Relaxed structures from a DFT study of interstitial Na at the coherent twin boundary on (111) in ZnSe (F-43m)

They can include metastable forms and reference structures, such as a clean host or a free molecule. Learned potentials proposed many of the starting structures, and made any amorphous part.

A guest at one site (NaSe120Zn120, charge +1), relaxed in r2SCAN:
241
Lattice="12.0207 -6.9402 0 0 13.8803 0 0 0 32.7394" pbc="T T T"
Zn 9.971 -3.474 0.002
Zn 8.024 -0.004 0
Zn 12.002 0.043 0.002
Zn 10.064 3.466 0.002
Zn 12.012 6.936 -0.001
Zn 4.007 6.952 0
Zn 8.034 6.984 0.002
Zn 1.976 10.373 0.002
Zn 6.038 10.373 0.002
Na 4.007 2.314 0.81
Se 10.015 -3.468 2.446
Se 4.007 -0.006 2.445
Se 8.017 -0.001 2.446
Se 12.019 0.002 2.446
Se 1.998 3.475 2.445
Se 6.017 3.474 2.446
Se 10.02 3.472 2.447
Se 4.007 6.944 2.446
Se 8.016 6.942 2.446
Se 12.018 6.939 2.446
Se 2.004 10.408 2.446
Se 6.01 10.409 2.446
Zn 8.014 -4.626 3.28
Zn 12.004 -4.637 3.279
Zn 6.029 -1.165 3.279
Zn 10.02 -1.158 3.279
Zn 8.031 2.304 3.279
Zn 2.005 5.804 3.279
Zn 6.01 5.804 3.279
Zn 10.015 5.783 3.279
Zn 0 9.254 3.28
Zn 4.007 9.258 3.279
Zn 1.986 12.715 3.279
Zn 4.007 2.314 3.499
Se 8.014 -4.626 5.721
Se 12.019 -4.624 5.721
Se 6.011 -1.159 5.721
Se 10.018 -1.156 5.722
Se 8.017 2.316 5.721
Se 2.001 5.786 5.721
Se 6.014 5.786 5.721
Se 10.018 5.785 5.722
Se 0.001 9.254 5.721
Se 4.007 9.254 5.722
Se 2.005 12.722 5.721
Se 4.008 2.315 5.855
Zn 8.017 -2.315 6.555
Zn 12.018 -2.311 6.559
Zn 1.963 1.134 6.587
Zn 6.052 1.134 6.587
Zn 10.022 1.157 6.555
Zn 8.018 4.629 6.559
Zn 12.019 4.625 6.555
Zn 4.008 4.675 6.587
Zn 2.003 8.101 6.555
Zn 6.012 8.101 6.555
Zn 10.014 8.097 6.555
Zn 4.008 11.564 6.559
Se 10.017 -5.783 9.003
Se 4.008 -2.312 9.006
Se 8.015 -2.313 9.003
Se 1.997 1.153 9.026
Se 6.018 1.153 9.026
Se 10.019 1.157 9.003
Se 0.001 4.627 9.006
Se 4.008 4.635 9.026
Se 8.014 4.627 9.006
Se 2.004 8.098 9.003
Se 6.011 8.098 9.003
Se 0 11.567 9.003
Zn 8.014 -4.626 9.829
Zn 12.013 -4.624 9.839
Zn 6.013 -1.164 9.838
Zn 10.017 -1.156 9.83
Zn 4.007 2.314 9.835
Zn 8.022 2.317 9.839
Zn 1.998 5.79 9.838
Zn 6.017 5.79 9.839
Zn 10.019 5.784 9.83
Zn 0.001 9.254 9.829
Zn 4.008 9.253 9.83
Zn 2.002 12.716 9.838
Se 8.015 -4.626 12.274
Se 12.019 -4.625 12.28
Se 6.011 -1.159 12.28
Se 10.017 -1.156 12.274
Se 4.008 2.314 12.278
Se 8.017 2.315 12.28
Se 2.002 5.785 12.28
Se 6.013 5.785 12.28
Se 10.019 5.784 12.274
Se 0.001 9.254 12.274
Se 4.008 9.253 12.274
Se 2.004 12.722 12.28
Zn 10.015 -3.468 13.096
Zn 0 0 13.095
Zn 4.008 0 13.096
Zn 8.015 0 13.095
Zn 12.019 0.002 13.096
Zn 2.003 3.471 13.096
Zn 6.012 3.471 13.096
Zn 10.021 3.472 13.096
Zn 4.008 6.941 13.095
Zn 8.017 6.942 13.096
Zn 2.004 10.408 13.096
Zn 6.011 10.408 13.096
Se 6.011 -3.471 15.544
Se 10.017 -3.469 15.544
Se 0.001 0 15.544
Se 4.008 0 15.544
Se 8.015 0 15.544
Se 2.004 3.471 15.544
Se 6.011 3.471 15.544
Se 10.019 3.471 15.544
Se 0 6.941 15.544
Se 4.008 6.941 15.544
Se 8.015 6.941 15.544
Se 2.004 10.41 15.544
Zn 10.018 -5.783 16.358
Zn 4.008 -2.314 16.357
Zn 8.014 -2.313 16.358
Zn 2.004 1.157 16.358
Zn 6.011 1.157 16.358
Zn 10.018 1.157 16.358
Zn 0 4.628 16.357
Zn 4.008 4.627 16.358
Zn 8.015 4.628 16.357
Zn 2.004 8.097 16.358
Zn 6.011 8.097 16.358
Zn 0.001 11.568 16.358
Se 10.018 -5.783 18.811
Se 4.008 -2.314 18.809
Se 8.014 -2.313 18.811
Se 2.004 1.157 18.81
Se 6.011 1.157 18.81
Se 10.018 1.157 18.811
Se 0 4.627 18.809
Se 4.008 4.627 18.81
Se 8.015 4.627 18.809
Se 2.004 8.097 18.811
Se 6.011 8.097 18.811
Se 0.001 11.567 18.811
Zn 8.014 -4.626 19.62
Zn 2.005 -1.157 19.619
Zn 6.01 -1.157 19.619
Zn 10.018 -1.156 19.62
Zn 0.001 2.314 19.619
Zn 4.008 2.314 19.62
Zn 8.014 2.314 19.619
Zn 2.004 5.783 19.619
Zn 6.012 5.783 19.619
Zn 10.018 5.784 19.62
Zn 0.001 9.254 19.62
Zn 4.008 9.254 19.62
Se 8.014 -4.626 22.077
Se 2.005 -1.157 22.075
Se 6.01 -1.157 22.075
Se 10.018 -1.156 22.077
Se 0 2.315 22.075
Se 4.007 2.314 22.076
Se 8.015 2.315 22.075
Se 2.003 5.783 22.075
Se 6.012 5.783 22.075
Se 10.018 5.784 22.077
Se 0.001 9.254 22.077
Se 4.007 9.254 22.077
Zn 6.011 -3.47 22.889
Zn 10.017 -3.47 22.889
Zn 0.002 0.001 22.883
Zn 4.007 0 22.887
Zn 8.013 0.001 22.883
Zn 2.004 3.471 22.887
Zn 6.011 3.471 22.887
Zn 10.018 3.47 22.889
Zn 0.001 6.941 22.889
Zn 4.007 6.939 22.883
Zn 8.014 6.941 22.889
Zn 2.003 10.41 22.889
Se 0.004 0.003 25.349
Se 8.01 0.003 25.349
Se 4.007 6.936 25.349
Se 6.011 -3.47 25.356
Se 10.017 -3.47 25.356
Se 4.007 0 25.355
Se 2.004 3.471 25.355
Se 6.011 3.471 25.355
Se 10.018 3.471 25.356
Se 0 6.941 25.356
Se 8.015 6.941 25.356
Se 2.004 10.41 25.356
Zn 8.014 -4.626 26.164
Zn 2.004 -1.156 26.158
Zn 6.011 -1.156 26.158
Zn 10.012 -1.153 26.152
Zn 0.001 2.313 26.158
Zn 4.007 2.314 26.155
Zn 8.014 2.313 26.158
Zn 2.004 5.784 26.158
Zn 6.01 5.784 26.158
Zn 10.023 5.787 26.152
Zn 4.007 9.248 26.152
Zn 0 9.254 26.164
Se 8.014 -4.626 28.628
Se 2.004 -1.155 28.624
Se 6.01 -1.155 28.624
Se 10 -1.146 28.613
Se 0.001 2.314 28.624
Se 4.007 2.314 28.623
Se 8.014 2.314 28.624
Se 2.004 5.784 28.624
Se 6.01 5.784 28.624
Se 10.035 5.794 28.613
Se 4.007 9.234 28.613
Se 0 9.254 28.628
Zn 10.016 -5.778 29.436
Zn 8.011 -2.316 29.436
Zn 12.006 -2.304 29.382
Zn 2.006 1.158 29.421
Zn 6.009 1.159 29.42
Zn 10.019 1.162 29.436
Zn 4.007 4.625 29.42
Zn 8.03 4.636 29.382
Zn 1.999 8.096 29.436
Zn 6.015 8.097 29.436
Zn 4.007 11.55 29.383
Zn 0.004 11.564 29.436
Se 10.033 -5.768 31.9
Se 7.993 -2.306 31.9
Se 11.91 -2.249 31.854
Se 2.003 1.157 31.9
Se 6.012 1.157 31.9
Se 10.002 1.172 31.9
Se 4.007 4.629 31.9
Se 8.125 4.691 31.854
Se 1.999 8.077 31.9
Se 6.016 8.077 31.9
Se 4.007 11.439 31.854
Se 0.021 11.574 31.9
Zn 4.008 -0.218 32.648
Zn 1.814 3.581 32.649
Zn 6.2 3.581 32.649

A guest at one site (NaSe120Zn120, charge +1), relaxed in r2SCAN:
241
Lattice="12.0207 -6.9402 0 0 13.8803 0 0 0 32.7394" pbc="T T T"
Se 6.009 -3.47 2.43
Se 10.011 -3.466 2.426
Se 0 0 2.429
Se 4.007 0 2.429
Se 8.013 0.002 2.43
Se 2.004 3.471 2.429
Se 6.017 3.474 2.426
Se 10.019 3.47 2.43
Se -0.001 6.939 2.43
Se 4.008 6.939 2.43
Se 8.015 6.942 2.43
Se 2.004 10.403 2.426
Zn 8.011 -4.626 3.235
Zn 12.013 -4.622 3.219
Zn 6.011 -1.157 3.232
Zn 10.015 -1.155 3.235
Zn 4.015 2.318 3.219
Zn 8.017 2.315 3.235
Zn 2.004 5.785 3.232
Zn 6.012 5.786 3.235
Zn 10.017 5.783 3.232
Zn 0 9.251 3.235
Zn 4.008 9.251 3.235
Zn 2.004 12.715 3.219
Se 8.01 -4.624 5.698
Se 12.004 -4.617 5.684
Se 6.013 -1.158 5.696
Se 10.014 -1.154 5.698
Se 4.023 2.323 5.684
Se 8.018 2.316 5.698
Se 2.004 5.787 5.696
Se 6.014 5.786 5.698
Se 10.015 5.782 5.696
Se 0 9.249 5.698
Se 4.007 9.249 5.698
Se 2.004 12.705 5.684
Zn 2.004 1.157 6.379
Zn 4.016 -2.319 6.5
Zn 8.015 -2.314 6.514
Zn 6.02 1.153 6.5
Zn 10.017 1.157 6.514
Zn -0.001 4.638 6.5
Zn 4.008 4.638 6.5
Zn 8.013 4.626 6.514
Zn 12.012 4.621 6.5
Zn 2.004 8.099 6.514
Zn 6.011 8.097 6.514
Zn 10.008 8.093 6.5
Se 2.004 1.157 8.873
Se 8.014 -2.313 8.984
Se 12.016 -2.284 8.975
Se 6.038 1.147 8.975
Se 10.017 1.157 8.983
Se 8.014 4.627 8.984
Se 11.999 4.608 8.975
Se 4.012 4.656 8.975
Se 2.004 8.097 8.984
Se 6.011 8.097 8.983
Se 9.99 8.087 8.975
Se 4.029 11.549 8.975
Zn 11.939 -4.579 9.742
Zn 4.089 2.361 9.742
Zn 2.004 12.629 9.742
Zn 7.998 -4.618 9.808
Zn 6.017 -1.16 9.807
Zn 10.002 -1.147 9.808
Zn 8.029 2.322 9.808
Zn 2.004 5.791 9.807
Zn 6.026 5.793 9.808
Zn 10.011 5.78 9.807
Zn 0 9.236 9.808
Zn 4.007 9.236 9.808
Na 2.004 1.157 11.445
Se 11.925 -4.571 12.307
Se 6.033 -1.169 12.263
Se 10.008 -1.14 12.264
Se 8.033 2.314 12.264
Se 12.011 2.297 12.264
Se 4.102 2.369 12.307
Se 2.004 5.81 12.263
Se 6.02 5.801 12.264
Se 9.995 5.771 12.263
Se 4.017 9.237 12.264
Se 7.995 9.254 12.264
Se 2.004 12.614 12.307
Zn 9.907 -3.406 13.146
Zn 8.017 0.013 13.109
Zn 12.008 -0.004 13.109
Zn 6.121 3.534 13.146
Zn 10.027 3.462 13.109
Zn 4.019 6.936 13.109
Zn 8.011 6.953 13.109
Zn 2.004 10.283 13.146
Zn 6.001 10.402 13.109
Zn 4.085 -0.045 13.163
Zn 2.003 3.56 13.163
Zn 11.943 6.896 13.163
Se 6.01 -3.471 15.551
Se 10.007 -3.464 15.572
Se 4.011 -0.002 15.579
Se 8.014 0.001 15.551
Se 2.003 3.476 15.579
Se 6.021 3.477 15.572
Se 10.018 3.469 15.551
Se -0.001 6.94 15.551
Se 4.008 6.94 15.551
Se 8.013 6.942 15.551
Se 12.016 6.938 15.579
Se 2.003 10.398 15.572
Zn 8.002 -2.306 16.394
Zn 12.011 -2.302 16.392
Zn 2.003 1.157 16.391
Zn 6.025 1.16 16.392
Zn 10.017 1.157 16.382
Zn 4.017 4.638 16.392
Zn 8.026 4.634 16.394
Zn 12.016 4.613 16.392
Zn 2.003 8.083 16.394
Zn 6.01 8.097 16.382
Zn 10.003 8.1 16.392
Zn 4.012 11.553 16.392
Se 10.016 -5.782 18.83
Se 8.01 -2.311 18.832
Se 12.019 -2.312 18.83
Se 2.003 1.157 18.829
Se 6.012 1.158 18.83
Se 10.017 1.157 18.823
Se 4.009 4.628 18.83
Se 8.018 4.629 18.832
Se 2.003 8.093 18.832
Se 6.01 8.097 18.823
Se 0 11.565 18.83
Se 4.007 11.565 18.83
Zn 8.011 -4.626 19.651
Zn 12.019 -4.626 19.651
Zn 6.008 -1.155 19.654
Zn 10.015 -1.154 19.651
Zn 4.008 2.315 19.651
Zn 8.017 2.315 19.651
Zn 2.003 5.781 19.654
Zn 6.013 5.786 19.651
Zn 10.019 5.785 19.654
Zn -0.001 9.251 19.651
Zn 4.008 9.251 19.651
Zn 2.003 12.722 19.652
Se 8.013 -4.626 22.094
Se 2.003 -1.156 22.094
Se 6.009 -1.156 22.096
Se 10.017 -1.156 22.094
Se 0 2.314 22.094
Se 4.007 2.314 22.094
Se 8.014 2.314 22.094
Se 2.003 5.783 22.096
Se 6.011 5.784 22.094
Se 10.018 5.784 22.096
Se 0 9.253 22.094
Se 4.007 9.253 22.094
Zn 6.01 -3.47 22.919
Zn 10.017 -3.47 22.918
Zn 0 0.001 22.919
Zn 4.006 0.001 22.919
Zn 8.014 0.001 22.919
Zn 2.003 3.47 22.919
Zn 6.011 3.471 22.918
Zn 10.018 3.47 22.919
Zn 0 6.94 22.919
Zn 4.007 6.94 22.919
Zn 8.014 6.941 22.919
Zn 2.003 10.41 22.918
Se 6.01 -3.47 25.371
Se 10.017 -3.47 25.371
Se 0 0 25.371
Se 4.006 0 25.371
Se 8.014 0 25.371
Se 2.003 3.47 25.371
Se 6.01 3.47 25.371
Se 10.017 3.47 25.371
Se 0 6.94 25.371
Se 4.007 6.94 25.371
Se 8.014 6.941 25.371
Se 2.003 10.41 25.371
Zn 8.014 -4.626 26.188
Zn 2.003 -1.157 26.188
Zn 6.01 -1.156 26.187
Zn 10.017 -1.157 26.188
Zn 0 2.314 26.188
Zn 4.007 2.314 26.188
Zn 8.014 2.314 26.188
Zn 2.003 5.783 26.187
Zn 6.011 5.784 26.188
Zn 10.018 5.784 26.187
Zn 0 9.254 26.188
Zn 4.007 9.254 26.188
Se 8.014 -4.626 28.638
Se 2.003 -1.157 28.638
Se 6.01 -1.156 28.637
Se 10.017 -1.156 28.638
Se 0 2.314 28.638
Se 4.007 2.314 28.638
Se 8.014 2.314 28.638
Se 2.003 5.783 28.637
Se 6.011 5.784 28.638
Se 10.018 5.784 28.637
Se 0 9.254 28.638
Se 4.007 9.254 28.638
Zn 10.017 -5.783 29.448
Zn 4.007 -2.313 29.448
Zn 8.013 -2.313 29.447
Zn 2.003 1.157 29.448
Zn 6.011 1.157 29.448
Zn 10.017 1.157 29.448
Zn 0 4.627 29.448
Zn 4.007 4.627 29.448
Zn 8.015 4.627 29.447
Zn 2.003 8.096 29.447
Zn 6.01 8.097 29.448
Zn 0 11.567 29.448
Se 10.017 -5.783 31.903
Se 4.007 -2.313 31.903
Se 8.012 -2.312 31.902
Se 2.004 1.157 31.903
Se 6.011 1.157 31.903
Se 10.017 1.157 31.904
Se 0 4.627 31.903
Se 4.007 4.627 31.903
Se 8.016 4.628 31.902
Se 2.004 8.095 31.902
Se 6.01 8.097 31.904
Se 0 11.567 31.903
Zn 6.01 -3.47 32.71
Zn 10.015 -3.468 32.706
Zn 0 0 32.708
Zn 4.007 0 32.708
Zn 8.014 0.001 32.71
Zn 2.004 3.471 32.708
Zn 6.013 3.472 32.706
Zn 10.018 3.47 32.71
Zn 0 6.94 32.71
Zn 4.008 6.94 32.71
Zn 8.014 6.941 32.71
Zn 2.004 10.408 32.706

A guest at one site (NaSe120Zn120, charge +1), relaxed in r2SCAN:
241
Lattice="12.0207 -6.9402 0 0 13.8803 0 0 0 32.7394" pbc="T T T"
Se 0 0 2.318
Se 6.01 -3.469 2.43
Se 9.995 -3.451 2.421
Se 4.034 0.011 2.421
Se 8.014 0 2.429
Se 10.013 3.442 2.421
Se 2.026 3.489 2.421
Se 6.011 3.471 2.43
Se 0 6.94 2.43
Se 4.007 6.941 2.429
Se 7.987 6.951 2.421
Se 2.008 10.382 2.421
Zn 2.085 -1.203 3.185
Zn 0 2.408 3.185
Zn 9.936 5.737 3.185
Zn 8.006 -4.622 3.253
Zn 6.026 -1.164 3.252
Zn 10.017 -1.139 3.252
Zn 4.015 2.318 3.253
Zn 8 2.305 3.252
Zn 2.004 5.801 3.252
Zn 5.995 5.776 3.252
Zn 0 9.245 3.253
Zn 4.022 9.245 3.252
Na 0 0 4.892
Se 7.99 -4.612 5.709
Se 6.03 -1.156 5.709
Se 10.007 -1.139 5.709
Se 4.031 2.328 5.709
Se 8.005 2.297 5.709
Se 2.014 5.801 5.709
Se 5.991 5.784 5.709
Se 0 9.227 5.709
Se 4.017 9.237 5.709
Se 2.1 -1.212 5.75
Se 0 2.425 5.75
Se 9.921 5.729 5.75
Zn 9.939 -5.737 6.612
Zn 4.118 -2.377 6.595
Zn 8.023 -2.303 6.561
Zn 6.014 1.144 6.561
Zn 2.083 1.203 6.612
Zn 10.005 1.161 6.561
Zn 3.998 4.637 6.561
Zn 7.904 4.564 6.595
Zn 0 4.755 6.595
Zn 2.017 8.101 6.561
Zn 6.007 8.085 6.561
Zn 0 11.476 6.612
Se 10.014 -5.781 9.033
Se 4.021 -2.321 9.026
Se 8.019 -2.313 9.009
Se 2.007 1.159 9.033
Se 6.008 1.153 9.009
Se 10.015 1.161 9.009
Se 0 4.644 9.026
Se 4.002 4.627 9.009
Se 8 4.619 9.026
Se 2.006 8.101 9.009
Se 6.013 8.093 9.009
Se 0 11.564 9.033
Zn 2.016 -1.163 9.844
Zn 6.022 -1.155 9.849
Zn 10.01 -1.147 9.849
Zn 0 2.328 9.844
Zn 8.009 2.303 9.849
Zn 2.01 5.793 9.849
Zn 5.999 5.785 9.849
Zn 10.005 5.777 9.844
Zn 4.012 9.243 9.849
Zn 8.002 -4.619 9.851
Zn 4.019 2.321 9.851
Zn 0 9.24 9.851
Se 8.012 -4.626 12.287
Se 2.006 -1.158 12.282
Se 6.013 -1.156 12.288
Se 10.016 -1.154 12.288
Se 0 2.316 12.282
Se 4.009 2.315 12.287
Se 8.013 2.311 12.287
Se 2.005 5.786 12.288
Se 6.008 5.784 12.288
Se 10.015 5.783 12.282
Se 0 9.252 12.287
Se 4.008 9.252 12.288
Zn 6.009 -3.469 13.111
Zn 10.016 -3.468 13.108
Zn 0 0 13.102
Zn 4.009 0 13.108
Zn 8.014 0 13.114
Zn 2.004 3.472 13.108
Zn 6.011 3.471 13.111
Zn 10.016 3.469 13.108
Zn 0 6.939 13.111
Zn 4.007 6.94 13.114
Zn 8.012 6.94 13.108
Zn 2.005 10.409 13.108
Se 0 0 15.546
Se 6.01 -3.47 15.553
Se 10.018 -3.47 15.551
Se 4.007 0 15.551
Se 8.014 0 15.556
Se 2.003 3.47 15.551
Se 6.01 3.47 15.553
Se 10.017 3.471 15.551
Se 0 6.94 15.553
Se 4.007 6.94 15.556
Se 8.014 6.94 15.551
Se 2.004 10.411 15.551
Zn 10.018 -5.784 16.368
Zn 4.007 -2.313 16.371
Zn 8.014 -2.314 16.371
Zn 2.003 1.157 16.368
Zn 6.009 1.157 16.371
Zn 10.018 1.158 16.371
Zn 0 4.627 16.371
Zn 4.006 4.626 16.371
Zn 8.014 4.627 16.371
Zn 2.003 8.098 16.371
Zn 6.011 8.097 16.371
Zn 0 11.568 16.368
Se 10.018 -5.783 18.815
Se 4.007 -2.313 18.817
Se 8.014 -2.314 18.818
Se 2.003 1.157 18.815
Se 6.01 1.157 18.818
Se 10.017 1.157 18.818
Se 0 4.627 18.817
Se 4.007 4.627 18.818
Se 8.014 4.627 18.817
Se 2.003 8.098 18.818
Se 6.011 8.097 18.818
Se 0 11.568 18.815
Zn 8.015 -4.627 19.632
Zn 2.003 -1.156 19.631
Zn 6.011 -1.157 19.631
Zn 10.017 -1.156 19.631
Zn 0 2.313 19.631
Zn 4.006 2.313 19.632
Zn 8.013 2.314 19.631
Zn 2.003 5.784 19.631
Zn 6.01 5.783 19.631
Zn 10.017 5.784 19.631
Zn 0 9.255 19.632
Zn 4.007 9.254 19.631
Se 8.014 -4.627 22.082
Se 2.003 -1.156 22.082
Se 6.011 -1.156 22.082
Se 10.017 -1.156 22.082
Se 0 2.313 22.081
Se 4.007 2.314 22.082
Se 8.014 2.313 22.082
Se 2.004 5.784 22.082
Se 6.01 5.784 22.082
Se 10.017 5.784 22.081
Se 0 9.254 22.082
Se 4.007 9.253 22.082
Zn 6.01 -3.47 22.897
Zn 10.017 -3.47 22.897
Zn 0 0 22.898
Zn 4.007 0 22.897
Zn 8.014 0 22.899
Zn 2.003 3.47 22.897
Zn 6.011 3.471 22.897
Zn 10.017 3.47 22.897
Zn 0 6.94 22.897
Zn 4.007 6.94 22.899
Zn 8.014 6.94 22.897
Zn 2.004 10.41 22.897
Se 6.008 -3.469 25.358
Se 10.017 -3.47 25.358
Se 0 0 25.359
Se 4.007 0.001 25.358
Se 8.014 0 25.36
Se 2.004 3.47 25.358
Se 6.013 3.472 25.358
Se 10.018 3.47 25.358
Se 0 6.938 25.358
Se 4.007 6.94 25.36
Se 8.014 6.941 25.358
Se 2.003 10.41 25.358
Zn 8.012 -4.625 26.163
Zn 2.004 -1.157 26.165
Zn 6.01 -1.156 26.168
Zn 10.017 -1.157 26.168
Zn 0 2.314 26.165
Zn 4.009 2.315 26.163
Zn 8.015 2.314 26.168
Zn 2.004 5.783 26.168
Zn 6.011 5.784 26.168
Zn 10.017 5.783 26.165
Zn 0 9.251 26.163
Zn 4.006 9.254 26.168
Se 8.007 -4.623 28.621
Se 2.004 -1.157 28.624
Se 6.009 -1.155 28.627
Se 10.017 -1.158 28.627
Se 0 2.314 28.624
Se 4.013 2.317 28.621
Se 8.016 2.314 28.627
Se 2.004 5.782 28.627
Se 6.012 5.785 28.627
Se 10.017 5.783 28.624
Se 0 9.246 28.621
Se 4.005 9.254 28.627
Zn 10.01 -5.779 29.414
Zn 4.007 -2.313 29.431
Zn 8.012 -2.311 29.431
Zn 2.011 1.161 29.414
Zn 6.013 1.158 29.431
Zn 10.017 1.154 29.431
Zn 0 4.627 29.431
Zn 4.009 4.629 29.431
Zn 8.014 4.627 29.431
Zn 2.004 8.094 29.431
Zn 6.008 8.098 29.431
Zn 0 11.559 29.414
Se 10.001 -5.774 31.879
Se 4.008 -2.314 31.896
Se 8.009 -2.31 31.894
Se 2.02 1.166 31.879
Se 6.015 1.16 31.894
Se 10.018 1.152 31.894
Se 0 4.629 31.896
Se 4.012 4.63 31.894
Se 8.013 4.626 31.896
Se 2.003 8.092 31.894
Se 6.006 8.1 31.894
Se 0 11.549 31.879
Zn 0 0 32.569
Zn 6.011 -3.47 32.705
Zn 10.014 -3.46 32.691
Zn 4.017 -0.001 32.691
Zn 8.014 0 32.705
Zn 2.007 3.48 32.691
Zn 6.01 3.47 32.705
Zn 10.011 3.463 32.691
Zn 0 6.942 32.705
Zn 4.007 6.941 32.705
Zn 8.004 6.939 32.691
Zn 2.01 10.403 32.691
